Relaxed structures: Fddd RuAl2(111) on P63/mmc MoSe2(0001)

3 cells of RuAl2(111) on 7 of MoSe2(0001), with [01-1] along [1-100]; the film is strained by +4.3% and −5.0% in the plane and +0.8% along its normal. The learned potential PET-MAD placed the film on the substrate, for up to three pairs of terminations. DFT then relaxed up to 6 Å on each side of the interface, with the rest of the substrate held and the rest of the film rigid, and the same atoms of each slab alone.

The interface (72 Al, 28 Mo, 36 Ru and 56 Se atoms), relaxed in r2SCAN+rVV10:
192
Lattice="0 5.733 0 -11.5849 -2.8665 0 0 0 60.48" pbc="T T F"
Se -9.925 -1.911 6.841
Se -11.58 0.955 6.841
Se -8.27 0.955 6.841
Se -4.96 0.955 6.841
Se -1.65 0.955 6.841
Se -6.615 3.822 6.841
Se -3.305 3.822 6.841
Mo -11.582 -0.956 8.496
Mo -8.272 -0.956 8.496
Mo -4.962 -0.956 8.496
Mo -9.927 1.91 8.496
Mo -6.617 1.91 8.496
Mo -3.307 1.91 8.496
Mo -1.652 4.777 8.496
Se -9.928 -1.912 10.145
Se -11.583 0.954 10.145
Se -8.273 0.954 10.145
Se -4.963 0.954 10.145
Se -1.653 0.954 10.145
Se -6.617 3.821 10.145
Se -3.308 3.821 10.145
Se -8.275 -0.956 13.43
Se -4.965 -0.956 13.43
Se -9.93 1.911 13.43
Se -6.62 1.911 13.43
Se -3.31 1.911 13.43
Se 0 1.911 13.43
Se -1.655 4.777 13.43
Mo -9.93 -1.911 15.089
Mo -8.275 0.955 15.089
Mo -4.965 0.956 15.089
Mo -1.655 0.956 15.089
Mo -6.62 3.822 15.089
Mo -3.31 3.822 15.089
Mo 0 3.822 15.089
Se -8.275 -0.956 16.748
Se -4.965 -0.956 16.748
Se -9.93 1.911 16.748
Se -6.62 1.911 16.748
Se -3.31 1.911 16.748
Se 0 1.911 16.748
Se -1.655 4.777 16.748
Se -9.93 -1.911 19.992
Se -8.275 0.955 19.992
Se -4.965 0.956 19.992
Se -1.655 0.956 19.992
Se -6.62 3.822 19.992
Se -3.31 3.822 19.992
Se 0 3.822 19.992
Mo -8.275 -0.956 21.652
Mo -4.965 -0.956 21.652
Mo -9.93 1.911 21.652
Mo -6.62 1.911 21.652
Mo -3.31 1.911 21.652
Mo 0 1.911 21.652
Mo -1.655 4.777 21.652
Se -9.93 -1.911 23.311
Se -8.275 0.955 23.311
Se -4.965 0.956 23.311
Se -1.655 0.956 23.311
Se -6.62 3.822 23.311
Se -3.31 3.822 23.311
Se 0 3.822 23.311
Se -11.562 -0.938 26.484
Se -8.251 -0.932 26.538
Se -4.946 -0.934 26.504
Se -9.906 1.936 26.466
Se -6.594 1.948 26.529
Se -3.304 1.94 26.472
Se -1.638 4.804 26.518
Mo -11.517 0.969 28.14
Mo -1.657 1.03 28.138
Mo -9.94 -1.921 28.159
Mo -8.29 1.012 28.152
Mo -4.91 0.979 28.159
Mo -3.315 3.815 28.158
Mo -6.567 3.858 28.191
Se -8.28 -0.911 29.805
Se -4.911 -0.919 29.847
Se -9.929 1.928 29.847
Se -0.005 1.941 29.83
Se -1.606 4.817 29.753
Se -6.568 1.942 29.855
Se -3.309 1.941 29.879
Al -5.239 2.351 32.13
Al -8.785 -0.548 32.235
Al -1.178 5.133 32.181
Al -0.497 2.274 32.74
Al -4.42 -0.563 32.76
Al -8.254 2.318 32.872
Ru -10.441 1.163 33.252
Ru -2.718 1.152 33.253
Ru -6.592 4.054 33.374
Ru -9.704 -1.733 34.178
Ru -5.845 1.112 34.162
Ru -1.97 3.949 34.16
Al -4.267 3.052 34.421
Al -8.134 0.205 34.527
Al -0.424 0.203 34.454
Al -11.31 -0.006 35.284
Al -3.558 -0.024 35.28
Al -7.451 2.877 35.367
Al -5.941 -0.854 35.745
Al -9.853 2.025 35.711
Al -2.108 2.01 35.723
Al -5.194 1.908 36.547
Al -9.098 -0.946 36.581
Al -1.344 4.77 36.555
Ru -11.367 -1.944 36.937
Ru -3.627 3.787 36.935
Ru -7.48 0.918 36.952
Ru -10.646 0.862 37.813
Ru -2.923 0.862 37.813
Ru -6.784 3.728 37.813
Al -5.19 -0.134 38.158
Al -9.052 2.733 38.158
Al -1.328 2.733 38.158
Al -8.319 -0.223 39.037
Al -4.457 2.643 39.037
Al -0.596 5.51 39.037
Al -10.694 -1.084 39.413
Al -6.832 1.783 39.413
Al -2.971 4.649 39.413
Al -6.103 -1.176 40.292
Al -9.965 1.691 40.292
Al -2.242 1.691 40.292
Ru -4.508 0.694 40.636
Ru -8.37 3.561 40.636
Ru -0.647 3.561 40.636
Ru -11.507 -2.22 41.517
Ru -7.646 0.647 41.517
Ru -3.784 3.513 41.517
Al -9.913 -0.349 41.863
Al -2.19 -0.349 41.863
Al -6.051 2.518 41.863
Al -5.318 -0.438 42.742
Al -9.18 2.428 42.742
Al -1.457 2.428 42.742
Al -7.694 -1.299 43.117
Al -11.555 1.568 43.117
Al -3.832 1.568 43.117
Al -10.826 -1.39 43.997
Al -6.965 1.476 43.997
Al -3.103 4.343 43.997
Ru -9.231 0.479 44.34
Ru -1.508 0.479 44.34
Ru -5.37 3.346 44.34
Ru -4.645 0.432 45.222
Ru -8.507 3.298 45.222
Ru -0.784 3.298 45.222
Al -6.912 -0.564 45.568
Al -10.774 2.303 45.568
Al -3.051 2.303 45.568
Al -10.041 -0.653 46.446
Al -6.18 2.213 46.446
Al -2.318 5.08 46.446
Al -8.555 1.353 46.822
Al -0.832 1.353 46.822
Al -4.693 4.219 46.822
Al -7.826 -1.606 47.701
Al -3.964 1.261 47.701
Al -0.103 4.128 47.701
Ru -6.231 0.264 48.045
Ru -10.092 3.131 48.045
Ru -2.369 3.131 48.045
Ru -9.384 0.206 48.9
Ru -1.661 0.206 48.9
Ru -5.522 3.072 48.9
Al -3.938 -0.78 49.292
Al -7.8 2.086 49.292
Al -0.077 2.086 49.292
Al -7.052 -0.87 50.146
Al -10.914 1.996 50.146
Al -3.191 1.996 50.146
Al -9.431 -1.728 50.573
Al -5.57 1.138 50.573
Al -1.708 4.005 50.573
Al -8.751 0.932 51.36
Al -1.028 0.932 51.36
Al -4.89 3.799 51.36
Ru -11.049 0.025 51.667
Ru -3.326 0.025 51.667
Ru -7.188 2.892 51.667
Ru -6.425 0.023 52.615
Ru -10.287 2.89 52.615
Ru -2.563 2.89 52.615
Al -8.582 -1.146 53.13
Al -4.72 1.721 53.13
Al -0.858 4.587 53.13
Al -8.117 1.7 53.659
Al -0.394 1.7 53.659
Al -4.256 4.567 53.659

The strained slab of Fddd RuAl2(111) alone (72 Al and 36 Ru atoms), relaxed in r2SCAN+rVV10:
108
Lattice="0 5.733 0 -11.5849 -2.8665 0 0 0 34.56" pbc="T T F"
Al -8.701 -0.486 6.544
Al -4.84 2.38 6.544
Al -0.978 5.247 6.544
Al -4.396 -0.517 7.09
Al -8.257 2.349 7.089
Al -0.534 2.349 7.09
Ru -10.414 1.176 7.592
Ru -2.69 1.176 7.592
Ru -6.552 4.043 7.592
Ru -9.658 -1.711 8.52
Ru -5.797 1.155 8.52
Ru -1.935 4.022 8.52
Al -8.096 0.251 8.86
Al -0.373 0.251 8.86
Al -4.234 3.117 8.86
Al -11.277 0.026 9.637
Al -3.554 0.026 9.637
Al -7.416 2.893 9.637
Al -5.938 -0.814 10.071
Al -9.8 2.052 10.071
Al -2.077 2.052 10.071
Al -9.05 -0.926 10.916
Al -5.188 1.941 10.916
Al -1.326 4.807 10.916
Ru -11.325 -1.912 11.296
Ru -7.463 0.954 11.296
Ru -3.602 3.821 11.296
Ru -10.619 0.893 12.164
Ru -2.896 0.893 12.164
Ru -6.757 3.76 12.164
Al -5.163 -0.102 12.509
Al -9.024 2.765 12.509
Al -1.301 2.764 12.509
Al -8.291 -0.192 13.388
Al -4.43 2.675 13.388
Al -0.568 5.541 13.388
Al -10.667 -1.052 13.764
Al -6.805 1.814 13.764
Al -2.944 4.681 13.764
Al -6.076 -1.144 14.643
Al -9.938 1.723 14.643
Al -2.214 1.723 14.643
Ru -4.481 0.726 14.987
Ru -8.343 3.593 14.987
Ru -0.62 3.593 14.987
Ru -11.48 -2.188 15.869
Ru -7.618 0.678 15.869
Ru -3.757 3.545 15.869
Al -9.886 -0.317 16.214
Al -2.162 -0.317 16.214
Al -6.024 2.55 16.214
Al -5.291 -0.407 17.093
Al -9.153 2.46 17.093
Al -1.43 2.46 17.093
Al -7.666 -1.267 17.469
Al -11.528 1.599 17.469
Al -3.805 1.599 17.469
Al -10.799 -1.359 18.348
Al -6.937 1.508 18.348
Al -3.076 4.374 18.348
Ru -9.204 0.511 18.692
Ru -1.481 0.511 18.692
Ru -5.343 3.377 18.692
Ru -4.618 0.463 19.573
Ru -8.48 3.33 19.573
Ru -0.756 3.33 19.573
Al -6.885 -0.532 19.919
Al -10.747 2.334 19.919
Al -3.024 2.335 19.919
Al -10.014 -0.622 20.798
Al -6.152 2.245 20.798
Al -2.291 5.111 20.798
Al -8.528 1.384 21.173
Al -0.804 1.384 21.173
Al -4.666 4.251 21.173
Al -7.798 -1.574 22.053
Al -3.937 1.293 22.053
Al -0.075 4.159 22.053
Ru -6.204 0.296 22.396
Ru -10.065 3.163 22.396
Ru -2.342 3.163 22.396
Ru -9.357 0.238 23.251
Ru -1.633 0.238 23.251
Ru -5.495 3.104 23.251
Al -3.911 -0.748 23.643
Al -7.773 2.118 23.643
Al -0.05 2.118 23.643
Al -7.025 -0.839 24.497
Al -10.887 2.028 24.497
Al -3.163 2.028 24.497
Al -9.404 -1.697 24.924
Al -5.542 1.17 24.924
Al -1.681 4.036 24.924
Al -8.724 0.964 25.712
Al -1.001 0.964 25.712
Al -4.863 3.831 25.712
Ru -11.022 0.057 26.019
Ru -3.299 0.057 26.019
Ru -7.16 2.923 26.019
Ru -6.398 0.055 26.966
Ru -10.259 2.922 26.966
Ru -2.536 2.921 26.966
Al -8.554 -1.114 27.482
Al -4.693 1.752 27.482
Al -0.831 4.619 27.482
Al -8.09 1.732 28.011
Al -0.367 1.732 28.011
Al -4.228 4.598 28.011
